Relaxed structures from a DFT study of interstitial H near the interface of SiO2 on Si0.75Ge0.25(110) strained to Si

They can include metastable forms and reference structures, such as a clean host or a free molecule. Learned potentials proposed many of the starting structures, and made any amorphous part.

A periodic cell (Ge24H7O73Si128, charge +1), relaxed in r2SCAN:
232
Lattice="10.8886 0 0 0 11.5491 0 -0.1192 0.8476 31.2664" pbc="T T T"
Si 1.781 0.328 0.314
Si 1.479 4.114 0.513
Si 7.906 2.164 0.605
Si 7.97 6.083 0.611
Si 1.428 7.892 0.625
Si 2.975 2.302 0.709
Si 2.85 6.043 0.664
Si 2.782 9.808 0.664
Si 6.609 0.225 0.843
Si 6.679 4.151 0.823
Si 6.707 8.036 0.807
Si 8.054 9.95 0.754
H 0.731 0.411 1.54
Si 9.418 2.258 2.472
Si 0.015 4.123 2.451
Si 9.481 6.023 2.453
Ge 0.013 7.942 2.57
Si 9.454 9.856 2.624
Si 4.011 6.055 2.701
Si 3.984 9.911 2.691
Si 5.343 0.251 2.78
Si 10.64 0.298 2.844
Si 4.039 2.181 2.77
Ge 5.393 4.131 2.798
Ge 5.393 7.998 2.771
Si 8.117 2.207 4.502
Si 1.266 4.168 4.491
Si 8.188 6.044 4.492
Si 1.25 0.272 4.649
Si 6.757 0.291 4.629
Ge 2.604 2.218 4.635
Si 2.658 6.049 4.6
Si 1.28 7.94 4.616
Ge 2.635 9.887 4.636
Ge 8.136 9.892 4.635
Si 6.821 4.146 4.668
Si 6.788 7.93 4.675
Ge 9.446 2.18 6.5
Ge 10.853 4.156 6.501
Si 4.051 6.043 6.516
Si 9.475 6.088 6.469
Si 10.82 0.248 6.579
Si 5.435 0.258 6.572
Ge 4.058 2.21 6.593
Si 5.445 4.15 6.569
Si 5.409 7.964 6.58
Si 10.845 7.977 6.557
Si 4.064 9.896 6.571
Si 9.492 9.884 6.595
Ge 8.107 6.061 8.431
Ge 1.332 0.268 8.516
Si 6.772 0.266 8.499
Si 2.684 2.224 8.538
Si 8.102 2.193 8.484
Si 1.315 4.108 8.49
Si 6.753 4.105 8.505
Ge 2.695 6.05 8.486
Si 1.317 7.995 8.487
Si 6.729 8.002 8.532
Si 2.72 9.871 8.511
Si 8.123 9.895 8.51
Si 9.471 2.188 10.407
Si -0.031 4.086 10.419
Si 4.058 6.085 10.441
Ge 9.526 6.061 10.408
Si -0.001 8.018 10.442
Si 9.495 9.898 10.425
Si 3.998 2.203 10.472
Ge 5.399 4.126 10.472
Si 5.413 7.984 10.487
Si 4.021 9.861 10.477
Ge 5.388 11.815 10.455
Si 10.832 11.819 10.468
Si 8.117 2.192 12.334
Si 2.665 2.187 12.403
Si 1.305 4.101 12.36
Si 6.768 4.094 12.425
Ge 2.661 6.063 12.364
Ge 8.119 6.052 12.394
Si 1.294 8.018 12.416
Si 6.73 7.991 12.442
Si 2.693 9.899 12.425
Ge 8.145 9.898 12.397
Si 1.331 11.805 12.38
Si 6.761 11.834 12.41
Si 4.044 2.172 14.313
Ge 9.507 2.217 14.263
Si 5.413 4.072 14.345
Si -0.004 4.15 14.306
Ge 4.088 6.065 14.341
Si 9.519 6.062 14.314
Si 5.405 11.825 14.33
Si -0.041 7.98 14.363
Si 5.413 8.032 14.4
Si 4.019 9.919 14.395
Si 9.475 9.865 14.382
Ge 0.002 11.781 14.366
Si 1.445 4.098 16.164
Ge 8.07 6.053 16.203
Si 2.765 2.167 16.271
Ge 8.189 2.193 16.281
Si 6.729 4.091 16.282
Si 2.716 6.034 16.274
Si 8.069 9.908 16.266
Si 6.745 11.827 16.261
Ge 1.297 7.971 16.371
Si 6.684 8.017 16.39
Si 2.699 9.922 16.381
Si 1.342 11.848 16.351
Si 0.18 4.194 18.084
Si 9.511 5.943 18.06
Si 4.1 2.179 18.225
Si 9.656 2.325 18.191
Si 4.023 5.993 18.214
Si 9.404 9.965 18.174
Si 5.441 11.798 18.218
Si 5.428 4.109 18.255
Si 10.662 7.974 18.262
Si -0.045 11.81 18.279
Si 5.283 7.945 18.366
Si 3.995 9.971 18.382
H 3.171 2.163 19.396
O 8.605 2.754 19.388
O 8.577 5.512 19.354
O 1.039 4.339 19.501
O 6.431 11.739 19.535
O 6.369 4.111 19.618
O 3.084 6.006 19.566
O 8.51 10.09 19.558
O 0.844 11.58 19.646
O 6.104 7.683 19.793
O 3.115 10.261 19.757
Si 7.952 4.134 19.941
Si 1.904 5.343 20.441
Si 0.273 7.926 20.546
Si 7.421 10.864 20.462
Si 1.771 10.644 20.593
O 0.998 6.546 21.029
O 1.073 9.254 21.029
H 9.832 7.966 21.185
Si 6.105 8.202 21.319
O 6.64 9.729 21.313
O 8.292 4.142 21.495
O 8.101 11.895 21.502
O 2.517 4.517 21.675
O 4.619 8.231 21.983
O 1.995 11.465 21.957
O 6.979 7.226 22.296
O 3.148 2.108 22.586
O 4.984 4.01 22.571
Si 3.391 3.701 22.732
Si 8.76 4.625 22.941
Si 7.728 0.854 22.99
O 6.637 2.037 22.984
O 9.2 6.191 23.015
Si 2.126 0.991 23.153
O 10.014 3.753 23.442
Si 8.097 7.291 23.482
O 0.752 1.713 23.62
Si 6.123 3.438 23.587
Si 4.439 8.354 23.588
O 9.07 1.304 23.741
O 8.412 8.884 23.668
O 7.41 4.39 23.827
O 7.047 11.198 23.793
O 3.181 9.275 23.968
Si 10.25 2.312 24.148
O 4.136 6.875 24.199
O 5.803 8.967 24.23
O 2.97 4.062 24.268
Si 7.221 9.737 24.407
O 2.711 11.788 24.471
H 0.376 9.245 24.661
O 0.78 10.095 24.846
O 5.39 3.294 25.036
O 7.808 6.858 25.041
Si 2.384 10.276 24.961
Si 3.945 3.819 25.546
Si 3.627 6.708 25.729
O 10.157 2.543 25.761
O 2.02 6.961 25.828
O 7.562 9.937 25.979
O 10.288 7.153 26.083
O 9.073 4.884 26.317
O 4.031 5.251 26.308
Si 8.808 6.479 26.258
H 6.627 0.725 26.474
O 3.34 2.696 26.523
O 2.86 10.026 26.499
O 4.383 7.859 26.565
Si 9.474 3.439 26.917
Si 0.803 7.03 26.883
Si 6.743 10.914 26.994
O 5.292 10.288 27.242
Si 4.061 9.275 27.276
O 8.144 2.786 27.588
O 8.149 7.034 27.625
O 1.407 1.3 27.673
O 0.87 5.752 27.848
Si 2.662 2.292 27.908
O 0.992 8.29 27.867
O 10.47 3.574 28.195
O 7.473 10.935 28.444
O 9.877 12.046 28.496
O 2.161 3.623 28.69
O 9.667 9.451 28.692
Si 0.783 4.463 28.787
O 3.824 8.855 28.832
Si 0.564 12.111 28.824
O 3.697 1.501 28.885
Si 7.47 3.341 28.949
O 7.38 4.938 28.91
O 5.955 2.796 29.013
Si 7.426 6.539 28.97
Si 0.342 9.183 29.016
O 5.914 7.124 29.064
O 1.12 10.61 29.056
Si 8.934 10.846 29.067
Si 4.755 7.968 29.821
Si 4.812 2.098 29.889
O 0.757 1.354 30.246
O 8.303 2.901 30.289
O 0.539 4.871 30.34
O 8.314 6.974 30.273
O 0.456 8.538 30.496
O 3.775 6.968 30.647
O 8.882 10.957 30.681
O 5.461 0.935 30.804
O 5.507 8.985 30.831
H 3.627 10.626 30.81
O 4.077 3.174 30.862
H 5.599 5.07 30.967

A periodic cell (Ge24H7O73Si128, charge -1), relaxed in r2SCAN:
232
Lattice="10.8886 0 0 0 11.5491 0 -0.1192 0.8476 31.2664" pbc="T T T"
H 9.387 11.387 0.418
Si 7.892 2.217 0.642
Si 1.527 4.125 0.556
Si 7.937 6.181 0.645
Si 1.432 7.923 0.65
Si 1.487 0.336 0.661
Si 2.87 6.09 0.687
Si 2.714 9.894 0.739
Si 8.359 10.22 0.698
Si 2.896 2.214 0.793
Si 6.686 4.213 0.85
Si 6.827 8.25 0.843
Si 6.643 0.241 0.854
Si 9.483 2.216 2.449
Si -0.009 0.315 2.532
Si 0.011 4.141 2.46
Si 9.48 6.044 2.464
Ge 10.877 7.977 2.581
Si 4.035 6.085 2.724
Si 3.991 9.899 2.718
Si 9.525 9.954 2.688
Si 5.341 0.247 2.772
Si 4.055 2.193 2.802
Ge 5.393 4.147 2.814
Ge 5.434 8.013 2.754
Si 8.153 2.205 4.463
Si 1.283 4.178 4.492
Si 8.192 6.058 4.499
Si 1.235 0.3 4.553
Si 6.779 0.292 4.613
Si 2.662 6.068 4.607
Si 1.29 7.961 4.611
Ge 2.631 9.921 4.647
Ge 8.169 9.897 4.643
Ge 2.615 2.221 4.657
Si 6.85 4.142 4.663
Si 6.802 7.951 4.676
Si 10.845 0.256 6.517
Ge 9.456 2.178 6.481
Ge 10.858 4.16 6.494
Si 4.07 6.052 6.512
Si 9.487 6.098 6.47
Si 5.451 0.27 6.558
Ge 4.074 2.223 6.601
Si 5.466 4.158 6.562
Si 5.421 7.979 6.575
Si 10.852 7.991 6.554
Si 4.073 9.91 6.568
Si 9.502 9.901 6.606
Ge 8.116 6.072 8.43
Ge 1.334 0.276 8.479
Si 6.781 0.274 8.492
Si 2.693 2.229 8.538
Si 8.117 2.197 8.471
Si 1.321 4.112 8.483
Si 6.768 4.111 8.499
Ge 2.704 6.055 8.478
Si 1.328 8.003 8.48
Si 6.738 8.014 8.529
Si 2.729 9.882 8.506
Si 8.138 9.907 8.517
Si 9.478 2.191 10.399
Si -0.023 4.09 10.415
Si 4.065 6.089 10.434
Ge 9.534 6.068 10.405
Si 0.008 8.025 10.437
Si 9.503 9.905 10.429
Ge 5.395 11.82 10.448
Si 10.846 11.825 10.446
Si 4.001 2.207 10.473
Ge 5.408 4.129 10.464
Si 5.42 7.991 10.484
Si 4.025 9.867 10.476
Si 8.122 2.194 12.327
Si 2.669 2.19 12.404
Si 1.307 4.103 12.359
Si 6.772 4.097 12.419
Ge 2.666 6.066 12.358
Ge 8.127 6.055 12.393
Si 1.297 8.022 12.414
Si 6.733 7.993 12.441
Si 2.698 9.902 12.426
Ge 8.151 9.901 12.399
Si 1.334 11.808 12.367
Si 6.763 11.836 12.406
Si 4.045 2.172 14.315
Ge 9.508 2.216 14.26
Si 5.416 4.073 14.338
Si -0.002 4.151 14.307
Ge 4.088 6.065 14.339
Si 9.518 6.062 14.321
Si 5.409 11.826 14.33
Si -0.039 7.98 14.362
Si 5.415 8.031 14.4
Si 4.021 9.919 14.398
Si 9.474 9.865 14.385
Ge 0.006 11.78 14.356
Si 1.443 4.095 16.168
Ge 8.069 6.05 16.216
Si 2.767 2.164 16.273
Ge 8.191 2.191 16.28
Si 6.728 4.088 16.276
Si 2.716 6.03 16.273
Si 8.067 9.905 16.27
Si 1.341 11.845 16.344
Si 6.744 11.825 16.264
Ge 1.296 7.968 16.37
Si 6.68 8.015 16.395
Si 2.701 9.919 16.387
Si 0.18 4.188 18.089
Si 9.506 5.932 18.075
Si 4.102 2.174 18.226
Si 9.653 2.321 18.191
Si 5.429 4.104 18.244
Si 4.019 5.985 18.212
Si 9.402 9.961 18.175
Si 5.442 11.79 18.221
Si 10.657 7.967 18.259
Si -0.047 11.806 18.267
Si 5.279 7.937 18.37
Si 3.991 9.967 18.392
H 3.18 2.162 19.403
O 8.611 2.745 19.401
O 8.596 5.497 19.389
O 1.035 4.33 19.511
O 6.428 11.724 19.543
O 6.371 4.107 19.607
O 3.089 5.986 19.573
O 8.519 10.089 19.567
O 0.843 11.579 19.636
O 6.101 7.657 19.794
O 3.117 10.269 19.772
Si 7.948 4.12 19.955
Si 1.902 5.338 20.447
Si 0.266 7.922 20.54
Si 7.42 10.849 20.469
Si 1.761 10.646 20.593
O 0.998 6.547 21.024
O 1.065 9.252 21.015
H 9.832 7.955 21.189
Si 6.112 8.168 21.325
O 6.639 9.701 21.303
O 8.239 4.106 21.518
O 8.092 11.89 21.507
O 2.504 4.524 21.694
O 4.63 8.186 21.995
O 1.953 11.467 21.959
O 6.998 7.187 22.284
O 3.087 2.108 22.591
O 4.955 3.981 22.594
Si 3.358 3.693 22.758
Si 7.704 0.83 23.001
O 6.624 2.021 23.003
Si 8.72 4.583 22.964
O 9.199 6.138 23.003
Si 2.085 0.979 23.17
O 9.961 3.692 23.456
Si 8.126 7.267 23.469
Si 6.086 3.409 23.621
Si 4.46 8.314 23.606
O 8.437 8.866 23.584
O 0.71 1.678 23.669
O 6.992 11.152 23.738
O 9.035 1.247 23.791
O 7.368 4.375 23.858
O 3.23 9.269 23.983
Si 10.205 2.274 24.205
O 4.148 6.843 24.226
O 5.85 8.891 24.219
O 2.938 4.05 24.289
Si 7.249 9.699 24.352
O 2.706 11.767 24.458
O 0.805 10.068 24.811
O 7.88 6.879 25.043
H 0.354 9.24 24.99
Si 2.402 10.257 24.972
O 5.334 3.233 25.054
Si 3.894 3.775 25.583
O 10.101 2.539 25.804
Si 3.629 6.672 25.759
O 2.019 6.891 25.818
O 7.656 9.914 25.894
O 10.326 7.206 26.155
O 9.116 4.918 26.343
O 4.037 5.211 26.325
Si 8.846 6.515 26.303
H 6.743 12.252 26.428
O 3.237 2.664 26.532
O 2.873 10.021 26.504
O 4.353 7.83 26.606
Si 0.854 7.013 26.932
Si 6.815 10.874 26.914
Si 9.454 3.462 26.975
O 5.339 10.271 27.044
Si 4.099 9.288 27.271
O 8.101 2.846 27.621
O 8.145 7.071 27.64
O 1.332 1.306 27.805
O 0.865 5.728 27.877
O 1.189 8.256 27.898
Si 2.623 2.261 27.966
O 10.461 3.578 28.239
O 7.527 10.795 28.348
O 9.831 9.373 28.459
O 2.167 3.621 28.722
O 9.847 11.966 28.682
Si 0.786 4.452 28.844
O 3.928 8.994 28.849
O 3.723 1.473 28.856
O 7.31 5 28.882
Si 7.408 3.403 28.987
Si 7.422 6.594 29.006
Si 0.454 9.163 29.005
Si 8.966 10.63 29.018
Si 0.538 12.105 29.004
O 5.894 2.857 29.056
O 5.937 7.237 29.096
O 1.17 10.613 29.118
Si 4.789 2.068 29.925
Si 4.818 8.108 29.889
O 8.265 2.996 30.306
O 8.321 6.987 30.303
O 0.726 1.346 30.401
O 0.562 4.882 30.383
O 0.493 8.524 30.489
O 8.762 10.307 30.567
O 3.808 7.11 30.681
O 5.524 0.918 30.783
O 3.983 3.057 30.919
O 5.58 9.124 30.873
H 3.542 10.765 30.867
H 5.572 5.086 31.012

A periodic cell (Ge24H7O73Si128, charge -1), relaxed in r2SCAN:
232
Lattice="10.8886 0 0 0 11.5491 0 -0.1192 0.8476 31.2664" pbc="T T T"
Si 1.55 0.346 0.584
Si 7.904 2.192 0.642
Si 1.506 4.087 0.571
Si 7.937 6.083 0.649
H 9.811 0.319 0.691
Si 2.839 6.041 0.693
Si 1.459 7.921 0.659
Si 2.746 9.89 0.732
Si 6.642 0.217 0.843
Si 2.931 2.217 0.794
Si 6.637 4.149 0.828
Si 8.043 9.899 0.801
Si 6.669 8.032 0.863
Si 10.604 0.318 2.05
Si 9.43 2.275 2.484
Si 0.007 4.135 2.475
Si 9.49 6.039 2.47
Ge 0.004 7.967 2.578
Si 9.489 9.901 2.626
Si 4.019 6.051 2.728
Si 3.976 9.916 2.738
Si 5.356 0.248 2.781
Si 4.048 2.183 2.82
Ge 5.397 4.128 2.831
Ge 5.376 8.002 2.825
Si 1.106 0.272 4.414
Si 8.16 2.212 4.51
Si 1.294 4.147 4.498
Si 8.198 6.056 4.505
Si 6.786 0.3 4.626
Si 2.651 6.052 4.614
Si 1.305 7.967 4.613
Ge 8.187 9.914 4.63
Ge 2.564 2.141 4.651
Si 6.853 4.143 4.681
Si 6.822 7.957 4.691
Ge 2.596 9.966 4.66
Si 0.008 0.252 6.484
Ge 9.48 2.158 6.507
Ge -0.024 4.151 6.498
Si 4.074 6.053 6.513
Si 9.502 6.096 6.473
Si 5.449 0.265 6.564
Ge 4.061 2.214 6.578
Si 5.456 4.151 6.568
Si 5.426 7.982 6.585
Si 10.86 7.993 6.551
Si 4.07 9.906 6.561
Si 9.528 9.916 6.597
Ge 8.123 6.066 8.428
Ge 1.333 0.274 8.481
Si 6.789 0.272 8.491
Si 2.701 2.222 8.532
Si 8.127 2.193 8.481
Si 1.333 4.11 8.484
Si 6.774 4.106 8.498
Ge 2.709 6.058 8.48
Si 1.336 8.007 8.48
Si 6.751 8.012 8.531
Si 2.737 9.887 8.508
Si 8.148 9.906 8.504
Si 9.487 2.191 10.408
Si -0.012 4.09 10.415
Si 4.075 6.091 10.433
Ge 9.544 6.067 10.402
Si 0.016 8.027 10.435
Si 9.512 9.909 10.422
Ge 5.404 11.821 10.448
Si 4.009 2.208 10.468
Ge 5.416 4.13 10.465
Si 5.43 7.993 10.486
Si 4.034 9.868 10.475
Si -0.032 11.826 10.453
Si 8.132 2.197 12.333
Si 2.68 2.192 12.402
Si 1.318 4.105 12.358
Si 6.781 4.099 12.421
Ge 2.676 6.069 12.357
Ge 8.137 6.057 12.39
Si 1.308 8.025 12.412
Si 6.745 7.996 12.443
Si 2.708 9.906 12.426
Ge 8.162 9.904 12.394
Si 1.342 11.811 12.372
Si 6.774 11.839 12.406
Si 4.057 2.176 14.314
Ge 9.52 2.221 14.264
Si 5.427 4.078 14.341
Si 0.01 4.156 14.306
Ge 4.099 6.07 14.337
Si 9.53 6.067 14.315
Si 5.42 11.83 14.331
Si -0.027 7.985 14.361
Si 5.427 8.037 14.402
Si 4.032 9.924 14.397
Si 9.486 9.871 14.382
Ge 0.018 11.786 14.363
Si 1.458 4.102 16.166
Ge 8.082 6.059 16.208
Si 2.78 2.171 16.274
Ge 8.202 2.199 16.282
Si 6.74 4.097 16.28
Si 2.731 6.038 16.273
Si 8.081 9.912 16.269
Si 6.756 11.831 16.264
Ge 1.31 7.976 16.37
Si 6.693 8.023 16.397
Si 2.714 9.927 16.388
Si 1.353 11.852 16.352
Si 0.191 4.198 18.082
Si 9.521 5.946 18.064
Si 4.116 2.184 18.227
Si 9.665 2.33 18.19
Si 4.034 5.997 18.213
Si 9.413 9.97 18.176
Si 5.456 11.801 18.222
Si 5.444 4.115 18.252
Si 10.672 7.978 18.26
Si -0.035 11.816 18.274
Si 5.293 7.95 18.375
Si 4.004 9.978 18.391
H 3.195 2.171 19.405
O 8.626 2.758 19.402
O 8.601 5.514 19.372
O 1.045 4.342 19.506
O 6.441 11.739 19.546
O 6.386 4.117 19.617
O 3.097 6.004 19.57
O 8.525 10.094 19.567
O 0.85 11.589 19.648
O 6.106 7.676 19.808
O 3.128 10.281 19.771
Si 7.967 4.137 19.95
Si 1.912 5.349 20.441
Si 0.28 7.932 20.542
Si 7.432 10.861 20.469
Si 1.775 10.656 20.596
O 1.008 6.554 21.027
O 1.082 9.26 21.022
H 9.844 7.97 21.192
Si 6.113 8.195 21.334
O 6.65 9.723 21.316
O 8.286 4.141 21.508
O 8.109 11.893 21.512
O 2.519 4.526 21.68
O 4.629 8.226 22.001
O 1.975 11.477 21.963
O 6.99 7.219 22.308
O 3.124 2.116 22.589
O 4.979 3.999 22.572
Si 3.384 3.705 22.741
Si 7.727 0.848 23.001
O 6.642 2.036 22.987
Si 8.751 4.618 22.958
O 9.203 6.181 23.021
Si 2.11 0.996 23.167
O 9.997 3.738 23.458
Si 8.111 7.289 23.496
Si 6.113 3.43 23.597
Si 4.446 8.347 23.609
O 0.738 1.711 23.652
O 8.42 8.885 23.653
O 9.063 1.289 23.765
O 7.396 4.392 23.838
O 7.031 11.187 23.781
O 3.199 9.284 23.98
Si 10.234 2.308 24.188
O 4.131 6.87 24.213
O 5.82 8.948 24.241
O 2.966 4.071 24.271
Si 7.232 9.731 24.406
O 2.716 11.788 24.466
O 0.797 10.111 24.841
O 5.371 3.272 25.035
H 0.354 9.267 24.955
Si 2.399 10.282 24.98
O 7.839 6.868 25.057
Si 3.928 3.802 25.56
Si 3.622 6.694 25.749
O 10.124 2.551 25.79
O 2.014 6.921 25.842
O 7.601 9.937 25.963
O 10.3 7.181 26.13
O 9.09 4.904 26.348
O 4.043 5.236 26.312
Si 8.82 6.499 26.302
O 3.3 2.675 26.505
O 2.888 10.036 26.506
H 6.652 12.259 26.48
O 4.37 7.851 26.577
Si 0.82 7.023 26.93
Si 9.464 3.452 26.967
Si 6.78 10.898 27
O 5.332 10.256 27.217
Si 4.078 9.273 27.296
O 8.123 2.817 27.621
O 8.135 7.067 27.645
O 1.389 1.3 27.708
Si 2.659 2.275 27.923
O 0.853 5.753 27.894
O 1.072 8.295 27.876
O 10.478 3.575 28.223
O 7.526 10.901 28.426
O 9.746 9.436 28.632
O 9.9 12.038 28.632
O 2.185 3.636 28.667
O 3.738 1.49 28.84
Si 0.799 4.451 28.831
O 3.832 8.882 28.846
O 7.351 4.975 28.889
Si 0.602 12.128 28.927
Si 7.437 3.377 28.987
Si 7.405 6.57 28.998
Si 0.409 9.19 29.033
O 5.919 2.849 29.05
O 5.895 7.162 29.069
O 1.171 10.617 29.078
Si 8.97 10.784 29.098
Si 4.796 2.082 29.915
Si 4.731 7.978 29.858
O 0.873 1.388 30.291
O 8.289 2.964 30.308
O 8.286 6.994 30.3
O 0.573 4.848 30.379
O 0.504 8.54 30.506
O 3.734 6.966 30.638
O 8.835 10.713 30.691
O 5.515 0.924 30.78
O 4.005 3.089 30.902
O 5.463 8.977 30.885
H 3.586 10.718 30.871
H 5.524 5.11 30.999

A periodic cell (Ge24H7O73Si128, charge -1), relaxed in r2SCAN:
232
Lattice="10.8886 0 0 0 11.5491 0 -0.1192 0.8476 31.2664" pbc="T T T"
Si 1.507 4.109 0.586
Si 1.493 7.901 0.637
Si 1.575 0.374 0.656
Si 7.952 2.179 0.681
Si 2.873 6.039 0.67
Si 7.987 6.123 0.653
Si 2.75 9.895 0.73
H 10.637 9.881 0.698
Si 2.943 2.255 0.8
Si 7.98 9.992 0.779
Si 6.589 0.281 0.943
Si 6.722 4.168 0.87
Si 6.685 8.051 0.863
Si 9.888 9.919 2.073
Si 0.087 0.372 2.529
Si 9.512 2.21 2.494
Si 0.011 4.136 2.485
Si 9.506 6.045 2.493
Ge 0.103 7.895 2.601
Si 4.019 6.073 2.727
Si 4.005 9.919 2.718
Si 4.051 2.219 2.832
Ge 5.411 4.158 2.832
Ge 5.404 8.004 2.836
Si 5.332 0.285 2.868
Ge 8.336 9.906 4.406
Si 8.147 2.186 4.485
Si 1.28 4.18 4.517
Si 8.193 6.077 4.513
Si 6.837 0.234 4.646
Si 1.244 0.286 4.587
Si 2.676 6.057 4.632
Ge 2.607 2.224 4.679
Si 6.872 4.146 4.676
Si 1.311 7.95 4.661
Si 6.872 8.021 4.692
Ge 2.649 9.913 4.655
Si 10.829 0.231 6.531
Ge 9.467 2.173 6.489
Ge 10.857 4.161 6.514
Si 4.096 6.051 6.522
Si 9.498 6.104 6.477
Si 9.457 9.895 6.53
Si 5.474 0.261 6.559
Ge 4.088 2.211 6.608
Si 5.476 4.15 6.569
Si 5.446 7.981 6.564
Si 10.844 8.008 6.574
Si 4.09 9.906 6.575
Ge 8.118 6.073 8.43
Ge 1.337 0.27 8.48
Si 6.789 0.265 8.498
Si 2.698 2.224 8.539
Si 8.124 2.19 8.475
Si 1.332 4.112 8.49
Si 6.779 4.106 8.504
Ge 2.712 6.057 8.479
Si 1.331 8.005 8.488
Si 6.746 8.019 8.528
Si 2.735 9.88 8.507
Si 8.153 9.904 8.49
Si 9.485 2.187 10.399
Si -0.018 4.088 10.416
Si 4.071 6.088 10.434
Ge 9.539 6.065 10.403
Si 0.013 8.023 10.442
Si 9.506 9.901 10.415
Si -0.038 11.819 10.447
Si 4.005 2.202 10.474
Ge 5.411 4.126 10.464
Si 5.426 7.99 10.481
Si 4.03 9.865 10.476
Ge 5.401 11.816 10.45
Si 8.126 2.189 12.324
Si 2.673 2.186 12.404
Si 1.312 4.1 12.358
Si 6.775 4.093 12.418
Ge 2.671 6.063 12.357
Ge 8.13 6.051 12.389
Si 1.302 8.018 12.416
Si 6.738 7.991 12.438
Si 2.702 9.898 12.425
Ge 8.158 9.896 12.389
Si 1.338 11.803 12.368
Si 6.769 11.831 12.406
Si 4.049 2.166 14.313
Ge 9.512 2.211 14.255
Si 0 4.147 14.303
Si 5.419 4.067 14.338
Ge 4.092 6.06 14.337
Si 9.52 6.058 14.315
Si 5.413 11.82 14.328
Si -0.037 7.975 14.361
Si 5.419 8.027 14.396
Si 4.025 9.915 14.395
Si 9.477 9.861 14.379
Ge 0.009 11.776 14.356
Si 1.447 4.089 16.161
Ge 8.07 6.047 16.207
Si 2.769 2.158 16.271
Ge 8.193 2.185 16.272
Si 6.731 4.083 16.276
Si 2.719 6.024 16.269
Si 8.072 9.9 16.265
Si 1.343 11.839 16.346
Si 6.747 11.819 16.26
Ge 1.3 7.963 16.367
Si 6.682 8.011 16.39
Si 2.703 9.914 16.383
Si 0.178 4.181 18.076
Si 9.508 5.929 18.062
Si 4.104 2.169 18.224
Si 9.655 2.312 18.181
Si 5.432 4.099 18.244
Si 4.019 5.977 18.208
Si 9.404 9.953 18.17
Si 5.442 11.784 18.214
Si 10.661 7.961 18.254
Si -0.044 11.799 18.271
Si 5.277 7.931 18.362
Si 3.991 9.962 18.386
H 3.185 2.158 19.403
O 8.608 2.739 19.386
O 8.595 5.494 19.374
O 1.03 4.325 19.5
O 6.424 11.714 19.539
O 6.373 4.103 19.61
O 3.09 5.977 19.571
O 8.513 10.072 19.561
O 0.841 11.574 19.645
O 6.097 7.649 19.788
O 3.117 10.264 19.768
Si 7.954 4.116 19.942
Si 1.897 5.328 20.437
Si 0.266 7.914 20.535
Si 7.417 10.837 20.459
Si 1.764 10.637 20.593
O 0.996 6.537 21.02
O 1.069 9.241 21.014
H 9.831 7.951 21.185
Si 6.092 8.163 21.316
O 6.633 9.692 21.298
O 8.269 4.103 21.501
O 8.098 11.884 21.488
O 2.489 4.503 21.681
O 4.599 8.185 21.969
O 1.962 11.449 21.966
O 6.964 7.179 22.288
O 3.093 2.093 22.595
O 4.947 3.979 22.569
Si 3.353 3.682 22.744
Si 8.729 4.587 22.95
Si 7.701 0.832 22.977
O 6.619 2.023 22.979
O 9.184 6.148 23.004
Si 2.086 0.967 23.172
O 9.966 3.699 23.457
Si 8.091 7.256 23.473
O 0.704 1.669 23.649
Si 6.086 3.415 23.591
Si 4.405 8.317 23.575
O 8.397 8.855 23.604
O 6.981 11.151 23.699
O 9.024 1.255 23.778
O 7.368 4.378 23.826
O 3.177 9.275 23.955
Si 10.205 2.271 24.191
O 4.068 6.853 24.201
O 5.79 8.907 24.187
O 2.934 4.046 24.274
Si 7.196 9.701 24.332
O 2.694 11.768 24.477
O 0.79 10.082 24.87
O 5.346 3.265 25.032
O 7.829 6.855 25.042
H 0.354 9.231 24.952
Si 2.393 10.255 24.986
Si 3.904 3.795 25.561
O 10.118 2.525 25.794
Si 3.607 6.698 25.755
O 2.014 6.989 25.913
O 7.54 9.932 25.885
O 10.299 7.153 26.093
H 6.378 12.209 26.182
O 9.073 4.882 26.319
O 4.008 5.232 26.305
Si 8.818 6.479 26.278
O 3.289 2.682 26.531
O 2.912 9.999 26.503
O 4.419 7.832 26.553
Si 6.694 10.944 26.847
Si 9.474 3.448 26.965
Si 0.785 7.087 26.963
Si 4.092 9.229 27.306
O 5.349 10.206 27.3
O 8.15 2.808 27.65
O 8.171 7.054 27.638
O 1.414 1.347 27.823
O 0.906 8.405 27.867
Si 2.676 2.331 27.974
O 0.849 5.848 27.969
O 10.506 3.626 28.198
O 7.556 11.201 28.159
O 9.917 12.16 28.602
O 2.2 3.709 28.686
Si 0.801 4.507 28.85
O 3.82 8.791 28.843
O 9.628 9.571 28.767
O 3.762 1.559 28.892
O 7.46 4.97 28.94
Si 7.491 3.37 29.026
Si 7.464 6.569 29.009
Si 8.875 10.991 29.017
Si 0.584 12.188 29.015
O 5.958 2.887 29.096
O 5.946 7.137 29.07
Si 0.302 9.261 29.09
O 1.114 10.663 29.159
Si 4.772 7.939 29.859
Si 4.821 2.149 29.963
O 8.327 2.92 30.348
O 8.337 7.026 30.306
O 0.743 1.41 30.426
O 0.552 4.852 30.406
O 0.471 8.53 30.518
O 8.443 11.101 30.537
O 3.827 6.897 30.66
O 5.497 0.991 30.856
O 4.032 3.181 30.926
O 5.494 8.973 30.864
H 3.592 10.762 30.869
H 5.653 5.053 31
